Relaxed point defects in ZnMg4O5 (R-3m)

Each is one defect in a periodic cell, named by the atoms that it adds and removes. Nearby atoms may have rearranged, and its site needn't be the most stable one. Unless it was free, the lattice is the bulk crystal's, which may come from another functional.

Mg in place of one O atom (Mg49O59Zn12, charge +3, atomic moments summing to 0.4 μB), loosely relaxed in r2SCAN:
120
Lattice="8.951 5.1678 0 0 10.3357 0 0 3.4452 12.1638" pbc="T T T"
Zn 4.427 2.594 0.045
Zn 0.413 4.449 0.003
Zn 5.809 5.433 0.002
Zn 7.45 7.706 0.042
Zn 7.04 13.641 0.004
Zn 5.959 10.324 0.076
O 1.261 5.984 1.06
O 8.794 13.605 1.064
O 2.871 3.432 1.223
O 7.39 5.939 1.225
O 5.935 8.561 1.248
O 4.416 11.191 1.246
O 4.378 6.039 1.268
O 2.941 8.588 1.254
O 1.451 11.107 1.265
O 8.875 8.469 1.383
O 7.33 11.121 1.404
O 5.804 13.784 1.386
Mg 1.441 4.248 2.519
Mg 4.4 4.311 2.498
Mg 8.918 6.823 2.499
Mg 2.956 6.894 2.47
Mg 5.927 6.88 2.498
Mg 1.481 9.448 2.47
Mg 7.412 9.439 2.5
Mg 4.453 9.46 2.482
Mg 2.955 12.027 2.495
Mg 5.914 12.033 2.5
Mg 8.862 12.007 2.499
Mg 7.383 14.627 2.522
O 2.93 5.165 3.622
O 1.447 7.725 3.596
O 8.921 15.457 3.626
O 1.474 2.546 3.668
O 5.925 5.169 3.673
O 4.444 7.741 3.654
O 7.427 7.716 3.671
O 2.96 10.312 3.653
O 5.924 10.311 3.683
O 8.935 10.311 3.666
O 4.429 12.908 3.671
O 7.429 12.916 3.671
Mg 2.97 3.429 4.88
Mg 1.477 6.018 4.864
Mg 4.461 6.033 4.872
Mg 7.439 6.025 4.884
Mg 2.98 8.609 4.867
Mg 5.952 8.609 4.881
Mg 8.939 8.598 4.876
Mg 1.49 11.184 4.873
Mg 4.464 11.186 4.879
Mg 7.44 11.183 4.875
Mg 5.944 13.774 4.877
Mg 8.936 13.77 4.866
O 1.504 4.306 6.06
O 4.473 4.311 6.073
O 0.009 6.896 6.067
O 2.99 6.889 6.059
O 5.969 6.895 6.084
O 1.496 9.47 6.061
O 4.478 9.477 6.072
O 7.466 9.484 6.077
O 0.006 12.054 6.072
O 2.985 12.052 6.083
O 5.97 12.063 6.081
O 7.459 14.646 6.08
Mg 0.03 5.183 7.249
Mg 1.525 7.753 7.245
Mg 1.516 12.938 7.248
Mg 7.476 12.916 7.238
Mg 5.969 15.519 7.243
Mg 2.999 5.171 7.256
Mg 4.503 7.768 7.255
Mg 7.477 7.78 7.253
Mg 0.027 10.349 7.25
Mg 3.014 10.342 7.25
Mg 5.979 10.348 7.261
Mg 4.484 12.922 7.263
O 0.046 3.503 8.462
O 1.542 6.043 8.474
O 4.543 6.03 8.517
O 3.056 8.619 8.463
O 6.004 8.648 8.481
O 0.045 8.653 8.487
O 1.511 11.205 8.511
O 4.501 11.216 8.493
O 7.498 11.256 8.516
O 3.014 13.79 8.489
O 5.984 13.791 8.501
O 7.516 16.383 8.492
Mg 7.444 14.633 9.519
Mg 1.542 4.337 9.648
Mg 0.08 6.926 9.632
Mg 6.037 6.939 9.636
Mg 1.625 9.462 9.594
Mg 0.057 12.179 9.595
Mg 3.071 6.888 9.652
Mg 4.528 9.499 9.652
Mg 7.504 9.551 9.652
Mg 3.026 12.08 9.661
Mg 5.98 12.077 9.665
Mg 4.498 14.639 9.665
O 1.656 7.781 10.754
O 7.569 7.878 10.755
O 3.088 5.166 10.873
O 0.074 5.263 10.92
O 4.595 7.764 10.924
O 3.027 10.361 10.88
O 6.024 10.425 10.875
O 1.536 12.94 10.879
O 4.565 12.968 10.891
O 7.707 13.18 10.992
O 6.314 15.585 10.997
Mg 8.268 15.113 12.048
Zn 0.021 3.472 12.126
Zn 3.019 8.619 12.127
Zn 1.605 11.263 12.115
Zn 1.643 5.764 12.162
Zn 4.47 11.264 12.153
Zn 3.04 13.738 12.152

Mg in place of one O atom (Mg49O59Zn12, charge +1, atomic moments summing to 0.7 μB), loosely relaxed in r2SCAN:
120
Lattice="8.951 5.1678 0 0 10.3357 0 0 3.4452 12.1638" pbc="T T T"
Zn 6.031 10.4 0.013
Zn 8.942 15.407 0.02
Mg 8.864 12.122 0.277
O 2.953 3.441 1.244
O 4.459 6.045 1.242
O 6.009 8.603 1.249
O 4.499 11.212 1.248
O 0.012 3.356 1.308
O 1.443 6.015 1.308
O 7.457 5.99 1.251
O 3.049 8.631 1.285
O 1.514 11.16 1.256
O 5.911 13.808 1.279
O 0.064 8.598 1.371
O 7.52 11.124 1.356
Mg 5.991 12.055 2.441
Mg 7.466 14.616 2.447
Mg 0.008 1.681 2.468
Mg 1.491 4.288 2.475
Mg 4.464 4.306 2.452
Mg 2.986 6.887 2.458
Mg 5.974 6.877 2.468
Mg 7.474 9.445 2.478
Mg 1.516 9.464 2.472
Mg 4.504 9.475 2.455
Mg 2.992 12.049 2.47
Mg 0.016 6.874 2.665
O 1.498 2.568 3.662
O 0.012 5.144 3.71
O 2.99 5.159 3.652
O 5.97 5.16 3.652
O 1.516 7.746 3.701
O 4.486 7.745 3.652
O 7.464 7.734 3.663
O 0.006 10.333 3.672
O 2.993 10.33 3.657
O 5.968 10.324 3.659
O 4.477 12.914 3.65
O 7.455 12.916 3.689
Mg 0.005 3.431 4.874
Mg 2.986 3.434 4.863
Mg 1.514 6.016 4.896
Mg 4.484 6.024 4.859
Mg 7.459 6.022 4.871
Mg 0.002 8.632 4.898
Mg 2.991 8.612 4.866
Mg 5.97 8.603 4.864
Mg 1.496 11.193 4.876
Mg 4.475 11.193 4.857
Mg 7.443 11.184 4.891
Mg 5.966 13.778 4.86
O 1.498 4.301 6.071
O 4.475 4.301 6.059
O -0.001 6.899 6.082
O 2.988 6.887 6.065
O 5.97 6.886 6.071
O 1.489 9.481 6.088
O 4.473 9.473 6.058
O 7.456 9.472 6.071
O -0.001 12.056 6.084
O 2.98 12.053 6.073
O 5.963 12.057 6.065
O 7.46 14.648 6.087
Mg 4.464 7.757 7.241
Mg 4.476 12.917 7.249
Mg 0 5.17 7.256
Mg 2.981 5.167 7.259
Mg 1.497 7.759 7.272
Mg 7.459 7.762 7.263
Mg 2.984 10.333 7.265
Mg 5.959 10.341 7.257
Mg 1.486 12.924 7.269
Mg 7.449 12.928 7.273
Mg 5.957 15.498 7.26
Mg 8.948 15.512 7.303
O 4.454 6.035 8.447
O 5.955 8.627 8.448
O 1.486 6.03 8.466
O 2.989 8.612 8.474
O 8.948 8.633 8.475
O 1.479 11.201 8.518
O 4.48 11.204 8.459
O 7.457 11.212 8.471
O 2.974 13.779 8.465
O 5.95 13.777 8.474
O 8.945 13.806 8.526
O 7.452 16.374 8.51
Mg 0.001 6.881 9.633
Mg 5.912 6.921 9.585
Mg 3.008 12.067 9.623
Mg 4.422 14.621 9.649
Mg 1.473 4.324 9.673
Mg 2.992 6.883 9.663
Mg 1.54 9.464 9.704
Mg 4.504 9.47 9.654
Mg 7.458 9.527 9.654
Mg 5.952 12.072 9.677
Mg 7.388 14.648 9.694
Mg 8.928 17.286 9.696
O 1.546 7.698 10.842
O 7.41 7.909 10.802
O 3.111 10.313 10.822
O 5.785 15.473 10.791
O 2.953 5.16 10.852
O 4.487 7.746 10.875
O 5.98 10.368 10.853
O 8.949 10.371 10.89
O 4.451 12.911 10.885
O 7.437 12.92 10.871
O 1.496 12.975 10.856
Zn 6.95 16.644 11.887
Zn 1.944 11.386 11.998
Zn 4.351 6.05 12.136
Zn 0.054 8.12 12.06
Zn 5.894 8.705 12.137
Zn 4.601 11.236 12.144
Zn 1.519 5.894 12.154
Zn 2.944 8.639 12.159
Zn 7.447 11.091 12.159
Zn 3.058 13.847 12.15

Mg in place of one O atom (Mg49O59Zn12, charge -1, atomic moments summing to 0.7 μB), loosely relaxed in r2SCAN:
120
Lattice="8.951 5.1678 0 0 10.3357 0 0 3.4452 12.1638" pbc="T T T"
Zn 2.784 5.292 0.029
Zn 6.141 10.465 0.031
Zn 8.935 15.3 0.032
Mg 8.938 12.069 0.35
O 2.947 3.449 1.249
O 0.001 3.366 1.281
O 4.455 6.049 1.251
O 7.455 6 1.257
O 3.046 8.646 1.272
O 6.005 8.617 1.251
O 1.501 11.164 1.255
O 4.496 11.213 1.257
O 5.907 13.814 1.264
O 1.468 6.029 1.536
O 0.02 8.611 1.493
O 7.481 11.174 1.502
Mg 0.002 1.684 2.441
Mg 4.449 4.317 2.429
Mg 5.971 6.884 2.442
Mg 4.506 9.484 2.433
Mg 2.984 12.053 2.442
Mg 5.98 12.079 2.448
Mg 7.445 14.62 2.449
Mg 1.471 4.292 2.474
Mg 2.98 6.91 2.465
Mg 1.514 9.46 2.464
Mg 7.483 9.456 2.469
Mg 0.004 6.89 2.71
O 1.493 2.569 3.664
O 3.009 5.149 3.689
O 5.969 5.168 3.658
O 4.486 7.748 3.656
O 7.459 7.738 3.664
O 2.986 10.338 3.662
O 5.946 10.319 3.685
O 0.001 10.358 3.698
O 4.468 12.914 3.654
O 7.441 12.935 3.746
O 1.514 7.771 3.759
O 8.949 10.308 3.761
Mg 0 3.432 4.873
Mg 2.986 3.436 4.856
Mg 1.52 6.016 4.896
Mg 4.483 6.02 4.853
Mg 7.462 6.028 4.872
Mg 0.001 8.649 4.912
Mg 2.991 8.618 4.869
Mg 5.967 8.607 4.855
Mg 1.489 11.196 4.875
Mg 4.47 11.191 4.852
Mg 7.431 11.185 4.894
Mg 5.961 13.784 4.864
O 1.499 4.293 6.07
O 2.994 6.887 6.066
O 5.972 6.885 6.062
O 8.95 6.895 6.089
O 1.49 9.488 6.103
O 4.467 9.47 6.055
O 7.45 9.466 6.071
O 2.976 12.052 6.067
O 5.958 12.057 6.065
O 8.95 12.07 6.091
O 4.483 14.633 6.058
O 7.459 14.654 6.099
Mg 0 5.164 7.247
Mg 2.987 5.161 7.249
Mg 4.47 7.751 7.238
Mg 5.96 10.336 7.249
Mg 4.479 12.916 7.241
Mg 1.5 7.759 7.284
Mg 7.462 7.759 7.275
Mg 2.982 10.328 7.279
Mg 1.482 12.922 7.281
Mg 7.45 12.932 7.284
Mg 5.965 15.495 7.274
Mg 8.949 15.513 7.327
O 1.492 6.015 8.43
O 4.464 6.029 8.422
O 5.958 8.618 8.424
O 4.487 11.203 8.424
O 7.457 11.2 8.436
O 2.983 13.776 8.434
O 3 8.603 8.453
O 8.948 8.63 8.461
O 1.478 11.197 8.52
O 5.951 13.774 8.458
O 8.948 13.805 8.529
O 7.456 16.371 8.502
Mg 0.003 6.868 9.612
Mg 5.932 6.907 9.607
Mg 4.532 9.438 9.649
Mg 3.011 12.066 9.612
Mg 4.413 14.597 9.648
Mg 1.472 4.347 9.666
Mg 3.034 6.863 9.654
Mg 7.468 9.544 9.651
Mg 5.925 12.054 9.667
Mg 1.559 9.447 9.768
Mg 7.393 14.644 9.768
Mg 8.927 17.28 9.771
O 2.963 5.152 10.838
O 1.606 7.598 10.772
O 4.503 7.733 10.843
O 7.387 7.966 10.785
O 3.205 10.313 10.762
O 5.981 10.355 10.838
O 8.948 10.383 10.85
O 7.362 12.821 10.808
O 4.438 12.898 10.85
O 1.533 13.064 10.809
O 5.727 15.462 10.774
Zn 7.058 16.58 11.842
Zn 0.046 8.134 11.923
Zn 1.923 11.374 11.895
Zn 1.507 5.903 12.126
Zn 4.366 6.075 12.124
Zn 5.872 8.673 12.122
Zn 7.452 11.085 12.131
Zn 4.594 11.24 12.128
Zn 3.074 13.837 12.131

Zn in place of one O atom (Mg48O59Zn13, charge +2), loosely relaxed in r2SCAN:
120
Lattice="8.951 5.1678 0 0 10.3357 0 0 3.4452 12.1638" pbc="T T T"
Zn 1.52 2.469 -0.001
Zn 4.358 2.613 -0.001
Zn 2.961 5.182 0.001
Zn 4.594 7.782 0
Zn 0 10.303 0.001
Zn 5.99 10.351 0.002
O 1.455 6.051 1.213
O 4.455 6.062 1.25
O 4.496 11.23 1.25
O 7.495 11.221 1.213
O 8.948 13.738 1.215
O 0 3.358 1.323
O 2.94 3.45 1.251
O 7.443 5.99 1.253
O 6.012 8.618 1.253
O 3.058 8.655 1.324
O 1.507 11.158 1.254
O 5.891 13.823 1.325
Mg 0 1.69 2.479
Mg 1.484 4.292 2.474
Mg 4.446 4.322 2.477
Mg -0.001 6.893 2.52
Mg 2.995 6.901 2.473
Mg 5.968 6.889 2.484
Mg 1.505 9.475 2.475
Mg 4.504 9.49 2.477
Mg 7.467 9.461 2.474
Mg 2.982 12.057 2.484
Mg 5.956 12.069 2.473
Mg 7.444 14.644 2.476
O 0 5.168 3.648
O 2.97 5.174 3.64
O 1.495 7.753 3.649
O 0 10.322 3.648
O 5.98 10.341 3.64
O 7.455 12.921 3.65
O 1.49 2.571 3.664
O 5.959 5.171 3.664
O 7.46 7.74 3.663
O 4.486 7.756 3.662
O 2.991 10.339 3.663
O 4.465 12.924 3.663
Mg -0.001 3.438 4.868
Mg 2.977 3.441 4.874
Mg 1.495 6.029 4.874
Mg 4.477 6.032 4.874
Mg 7.455 6.026 4.88
Mg 0 8.619 4.877
Mg 2.988 8.616 4.87
Mg 5.973 8.608 4.874
Mg 1.495 11.192 4.881
Mg 4.473 11.199 4.873
Mg 7.455 11.196 4.873
Mg 5.962 13.784 4.871
O 1.489 4.307 6.066
O 4.47 4.306 6.068
O 2.985 6.891 6.066
O 5.973 6.885 6.085
O 1.488 9.473 6.086
O 4.479 9.474 6.068
O 7.461 9.475 6.067
O 0 12.052 6.085
O 2.978 12.054 6.085
O 5.966 12.058 6.066
O 8.95 12.068 6.072
O 7.463 14.642 6.086
Mg 0 5.171 7.255
Mg 2.983 5.167 7.263
Mg 1.499 7.747 7.265
Mg 4.476 7.751 7.259
Mg 7.459 7.758 7.265
Mg 0 10.337 7.293
Mg 2.991 10.33 7.265
Mg 5.967 10.334 7.263
Mg 1.491 12.925 7.265
Mg 4.475 12.918 7.259
Mg 7.45 12.915 7.264
Mg 5.959 15.497 7.265
O 0 3.463 8.484
O 1.493 6.027 8.481
O 4.474 6.026 8.483
O -0.001 8.63 8.532
O 2.999 8.603 8.486
O 5.968 8.612 8.483
O 1.478 11.187 8.536
O 4.477 11.194 8.482
O 7.457 11.196 8.481
O 2.982 13.78 8.482
O 5.951 13.771 8.488
O 7.472 16.355 8.535
Mg 0 6.86 9.634
Mg 5.941 6.903 9.638
Mg 3.01 12.071 9.636
Mg 1.495 4.316 9.672
Mg 2.994 6.878 9.672
Mg 1.558 9.435 9.657
Mg 4.49 9.469 9.672
Mg 7.456 9.485 9.672
Mg 5.956 12.046 9.672
Mg -0.001 12.133 9.655
Mg 4.458 14.636 9.673
Mg 7.393 14.604 9.658
O 0 5.174 10.901
O 2.98 5.164 10.871
O 1.513 7.722 10.86
O 4.482 7.746 10.904
O 7.447 7.78 10.861
O 3.02 10.329 10.861
O 5.97 10.334 10.871
O 1.503 12.945 10.863
O 4.468 12.913 10.904
O 7.438 12.892 10.862
O 5.929 15.496 10.862
Zn 0.001 10.336 12.049
Zn 0.001 8.094 12.094
Zn 1.94 11.448 12.095
Zn 7.01 16.62 12.095
Zn 5.89 8.693 12.161
Zn 7.431 11.083 12.162
Zn 3.06 13.859 12.161

Zn in place of one O atom (Mg48O59Zn13, charge +4), loosely relaxed in r2SCAN:
120
Lattice="8.951 5.1678 0 0 10.3357 0 0 3.4452 12.1638" pbc="T T T"
Zn 1.538 2.449 0.019
Zn 4.355 2.616 0.017
Zn 5.87 5.26 0.014
Zn 7.414 7.616 0.019
Zn 4.598 7.782 0.018
Zn 3.084 10.431 0.017
Zn 0.006 6.865 0.314
O 2.928 3.452 1.239
O 1.461 6.043 1.215
O 7.443 5.967 1.24
O 4.438 6.07 1.239
O 6.023 8.621 1.239
O 1.509 11.135 1.24
O 4.515 11.237 1.24
O 7.492 11.215 1.214
O 8.947 13.729 1.196
O 8.95 8.519 1.326
O 3.058 8.656 1.324
O 5.891 13.823 1.324
Mg 0 1.679 2.491
Mg 1.485 4.269 2.492
Mg 4.44 4.325 2.489
Mg 3.011 6.912 2.491
Mg 5.968 6.887 2.494
Mg 7.466 9.436 2.493
Mg 1.528 9.485 2.498
Mg 4.511 9.493 2.49
Mg 2.984 12.056 2.495
Mg 5.938 12.08 2.493
Mg 7.423 14.653 2.498
Mg 8.949 12.06 2.708
O 2.96 5.18 3.625
O 0.001 10.306 3.635
O 5.991 10.348 3.626
O 1.489 2.564 3.658
O 0 5.158 3.658
O 5.955 5.173 3.659
O 7.461 7.731 3.659
O 1.502 7.759 3.661
O 4.491 7.757 3.653
O 2.995 10.342 3.659
O 4.459 12.925 3.655
O 7.447 12.927 3.662
Mg -0.001 3.433 4.873
Mg 2.981 3.439 4.871
Mg 1.515 6.015 4.898
Mg 4.479 6.031 4.87
Mg 7.454 6.028 4.881
Mg 0 8.639 4.907
Mg 3.002 8.618 4.872
Mg 5.969 8.607 4.871
Mg 1.497 11.197 4.882
Mg 4.471 11.199 4.871
Mg 7.436 11.182 4.899
Mg 5.948 13.786 4.875
O 1.494 4.307 6.064
O 4.462 4.308 6.064
O 0 6.902 6.072
O 2.994 6.887 6.062
O 5.976 6.884 6.084
O 1.496 9.475 6.086
O 4.487 9.474 6.063
O 7.455 9.475 6.064
O -0.001 12.055 6.086
O 2.974 12.054 6.085
O 5.956 12.054 6.063
O 7.455 14.643 6.087
Mg 1.514 7.738 7.237
Mg 4.489 7.746 7.247
Mg 7.452 7.771 7.241
Mg 3.007 10.33 7.239
Mg 8.95 10.343 7.243
Mg 1.496 12.939 7.242
Mg 4.463 12.914 7.247
Mg 7.437 12.905 7.238
Mg 5.944 15.498 7.24
Mg 2.986 5.167 7.26
Mg 0 10.341 7.268
Mg 5.963 10.334 7.26
O 1.495 6.045 8.486
O 4.486 6.016 8.492
O 3.033 8.586 8.462
O 5.983 8.612 8.491
O -0.001 8.654 8.542
O 8.949 8.67 8.465
O 1.454 11.176 8.55
O 4.464 11.184 8.491
O 7.453 11.212 8.486
O 2.967 13.78 8.49
O 5.918 13.754 8.465
O 7.496 16.344 8.551
Mg 1.625 9.397 9.544
Mg 7.326 14.567 9.547
Mg 8.95 17.382 9.548
Mg 5.951 6.901 9.616
Mg 8.949 12.04 9.609
Mg 2.999 12.069 9.613
Mg 1.496 4.336 9.659
Mg 3.005 6.873 9.658
Mg 4.499 9.463 9.659
Mg 7.453 9.504 9.66
Mg 5.944 12.04 9.659
Mg 4.449 14.63 9.66
O 1.489 7.811 10.847
O 1.441 12.894 10.849
O 7.458 12.982 10.848
O 0 5.209 10.91
O 2.986 5.168 10.875
O 4.501 7.735 10.906
O 7.504 7.725 10.85
O 2.926 10.311 10.855
O 5.963 10.335 10.876
O 4.445 12.901 10.907
O 6.022 15.482 10.857
Zn 0 3.451 12.143
Zn 2.986 8.608 12.147
Zn 1.974 11.488 12.076
Zn 8.95 13.191 12.067
Zn 5.965 13.777 12.148
Zn 6.984 16.651 12.082

Zn in place of one O atom (Mg48O59Zn13, charge -2), loosely relaxed in r2SCAN:
120
Lattice="8.951 5.1678 0 0 10.3357 0 0 3.4452 12.1638" pbc="T T T"
Zn 2.838 5.259 0.007
Zn 0.003 10.168 0.005
Zn 6.149 10.44 0
O 0 3.396 1.308
O 2.98 3.431 1.272
O 4.489 6.041 1.274
O 7.445 6.038 1.277
O 3.022 8.639 1.301
O 5.971 8.6 1.27
O 1.5 11.202 1.275
O 4.457 11.208 1.274
O 5.923 13.81 1.309
O 1.581 5.981 1.467
O 7.364 11.15 1.482
O 8.945 13.893 1.474
Mg 4.453 4.32 2.436
Mg 5.969 6.892 2.447
Mg 8.95 6.867 2.442
Mg 4.496 9.488 2.43
Mg 2.978 12.057 2.446
Mg 8.947 12.062 2.368
Mg 1.494 4.293 2.478
Mg 3 6.898 2.475
Mg 1.502 9.487 2.481
Mg 7.455 9.46 2.478
Mg 5.946 12.065 2.48
Mg 7.445 14.658 2.487
O 1.494 2.578 3.677
O 0 5.144 3.706
O 3.017 5.148 3.705
O 5.97 5.175 3.68
O 4.483 7.749 3.672
O 7.455 7.747 3.678
O 1.512 7.768 3.708
O 2.98 10.34 3.678
O 5.929 10.315 3.707
O 4.465 12.915 3.673
O 7.436 12.938 3.713
O 8.949 15.543 3.721
Mg 1.49 6.032 4.847
Mg 7.459 11.2 4.846
Mg -0.001 3.441 4.872
Mg 2.987 3.44 4.868
Mg 4.483 6.022 4.868
Mg 7.464 6.036 4.889
Mg 2.984 8.613 4.872
Mg 5.962 8.609 4.869
Mg 1.485 11.201 4.887
Mg 4.465 11.189 4.869
Mg 5.964 13.782 4.874
Mg 8.95 13.782 4.867
O 0 1.729 6.102
O 1.494 4.3 6.067
O -0.001 6.895 6.074
O 2.99 6.887 6.067
O 5.972 6.886 6.076
O 1.491 9.479 6.099
O 4.466 9.467 6.072
O 7.456 9.468 6.067
O 2.976 12.052 6.075
O 5.959 12.055 6.067
O 4.482 14.636 6.071
O 7.458 14.649 6.099
Mg 0 5.174 7.255
Mg 2.983 5.165 7.253
Mg 1.495 7.747 7.281
Mg 4.482 7.743 7.266
Mg 7.459 7.755 7.292
Mg 2.984 10.329 7.291
Mg 5.968 10.332 7.254
Mg 1.49 12.923 7.291
Mg 4.468 12.911 7.264
Mg 7.455 12.915 7.28
Mg 5.965 15.498 7.291
Mg 8.95 15.502 7.341
O 1.495 6.025 8.439
O 4.472 6.022 8.441
O 5.968 8.611 8.443
O 4.477 11.189 8.44
O 7.456 11.192 8.436
O 2.982 13.78 8.439
O -0.001 3.475 8.461
O -0.001 8.61 8.508
O 3.01 8.592 8.461
O 1.492 11.195 8.509
O 5.94 13.76 8.457
O 7.46 16.362 8.513
Mg 1.485 4.382 9.673
Mg -0.001 6.906 9.699
Mg 3.055 6.853 9.675
Mg 5.988 6.872 9.71
Mg 1.614 9.398 9.75
Mg 4.54 9.425 9.675
Mg 7.466 9.551 9.673
Mg 2.964 12.043 9.703
Mg 5.893 12.02 9.672
Mg 4.41 14.591 9.673
Mg 7.336 14.561 9.743
Mg 0.004 12.197 9.753
O 2.984 5.165 10.844
O 1.644 7.576 10.82
O 7.387 7.968 10.819
O 3.206 10.285 10.818
O 5.966 10.331 10.844
O 7.305 12.735 10.81
O 1.567 13.137 10.816
O 5.742 15.45 10.813
O 0.001 5.208 10.869
O 4.513 7.726 10.871
O 4.433 12.891 10.861
Zn 8.942 15.495 11.375
Zn 1.517 5.946 12.129
Zn 4.408 6.044 12.128
Zn 0.009 8.28 12.114
Zn 5.909 8.674 12.128
Zn 7.44 11.12 12.128
Zn 4.551 11.224 12.125
Zn 1.762 11.361 12.114
Zn 3.046 13.833 12.124
Zn 7.192 16.545 12.134

Zn in place of one O atom (Mg48O59Zn13, charge -4), loosely relaxed in r2SCAN:
120
Lattice="8.951 5.1678 0 0 10.3357 0 0 3.4452 12.1638" pbc="T T T"
Zn 0.015 5.04 0.192
Zn 1.575 7.828 0.161
Zn 7.387 13.005 0.202
O 0.001 3.385 1.35
O 2.982 3.422 1.275
O 4.494 6.044 1.273
O 7.441 6.044 1.278
O 3.024 8.645 1.334
O 5.972 8.594 1.273
O 1.508 11.207 1.276
O 4.458 11.215 1.276
O 5.924 13.817 1.345
O 1.631 5.941 1.613
O 7.324 11.122 1.639
O 8.942 13.959 1.609
Mg 4.433 4.331 2.412
Mg 8.95 6.844 2.424
Mg 0.005 6.897 2.393
Mg 5.967 6.893 2.419
Mg 4.517 9.5 2.405
Mg 2.982 12.058 2.42
Mg 1.51 4.25 2.515
Mg 3.035 6.905 2.501
Mg 7.442 9.42 2.515
Mg 1.525 9.517 2.513
Mg 5.91 12.075 2.512
Mg 7.421 14.691 2.524
O 1.503 2.57 3.688
O 0.001 5.12 3.74
O 3.042 5.133 3.745
O 5.962 5.186 3.688
O 4.485 7.748 3.678
O 7.446 7.739 3.689
O 1.523 7.774 3.735
O 5.904 10.299 3.747
O 2.984 10.35 3.684
O 4.461 12.916 3.683
O 7.423 12.946 3.745
O 8.949 15.572 3.757
Mg 1.492 6.024 4.844
Mg 7.456 11.193 4.843
Mg 2.998 3.437 4.872
Mg 4.485 6.02 4.871
Mg 7.461 6.043 4.896
Mg 2.987 8.617 4.875
Mg 5.948 8.605 4.871
Mg 8.949 8.603 4.881
Mg 1.486 11.209 4.893
Mg 4.461 11.186 4.871
Mg 5.96 13.786 4.88
Mg 8.949 13.788 4.868
O 5.951 6.897 6.048
O 8.95 12.04 6.044
O 2.995 12.063 6.047
O 1.5 4.298 6.064
O 2.991 6.883 6.06
O 8.95 6.913 6.083
O 1.499 9.479 6.075
O 4.461 9.463 6.07
O 7.447 9.465 6.063
O 5.954 12.05 6.061
O 4.484 14.632 6.07
O 7.448 14.648 6.077
Mg 2.982 5.165 7.26
Mg 1.494 7.729 7.263
Mg 4.484 7.737 7.276
Mg 7.446 7.767 7.28
Mg 2.995 10.332 7.277
Mg 5.964 10.331 7.259
Mg 8.949 10.349 7.261
Mg 1.502 12.935 7.278
Mg 4.462 12.904 7.273
Mg 7.453 12.894 7.261
Mg 5.95 15.503 7.277
Mg 8.949 15.502 7.338
O -0.001 3.484 8.431
O 1.5 6.016 8.422
O 4.461 6.017 8.423
O 3.013 8.587 8.428
O 5.963 8.622 8.426
O 1.554 11.234 8.38
O 4.483 11.183 8.423
O 7.445 11.181 8.418
O 8.948 13.699 8.369
O 2.984 13.79 8.423
O 5.932 13.753 8.421
O 7.393 16.401 8.378
Mg 1.473 4.4 9.678
Mg 3.077 6.852 9.679
Mg 0 6.97 9.74
Mg 1.578 9.413 9.668
Mg 4.548 9.403 9.68
Mg 7.477 9.568 9.677
Mg 2.91 12.011 9.741
Mg 5.868 12.019 9.674
Mg 0.004 12.158 9.679
Mg 4.399 14.569 9.676
Mg 7.366 14.574 9.653
Mg 6.046 6.84 9.75
O 2.983 5.163 10.848
O 1.667 7.595 10.778
O 7.42 7.976 10.783
O 3.196 10.256 10.777
O 5.965 10.329 10.848
O 7.282 12.751 10.761
O 4.393 12.866 10.84
O 1.54 13.143 10.781
O 5.747 15.421 10.767
O 0 5.249 10.856
O 4.554 7.702 10.851
Zn 8.934 15.479 11.137
Zn 1.502 6.003 12.118
Zn 4.464 6.033 12.111
Zn 5.951 8.632 12.113
Zn 2.72 8.771 12.14
Zn 4.499 11.21 12.109
Zn 7.45 11.179 12.115
Zn 0.004 13.526 12.143
Zn 3.021 13.802 12.111
Zn 6.297 13.968 12.13
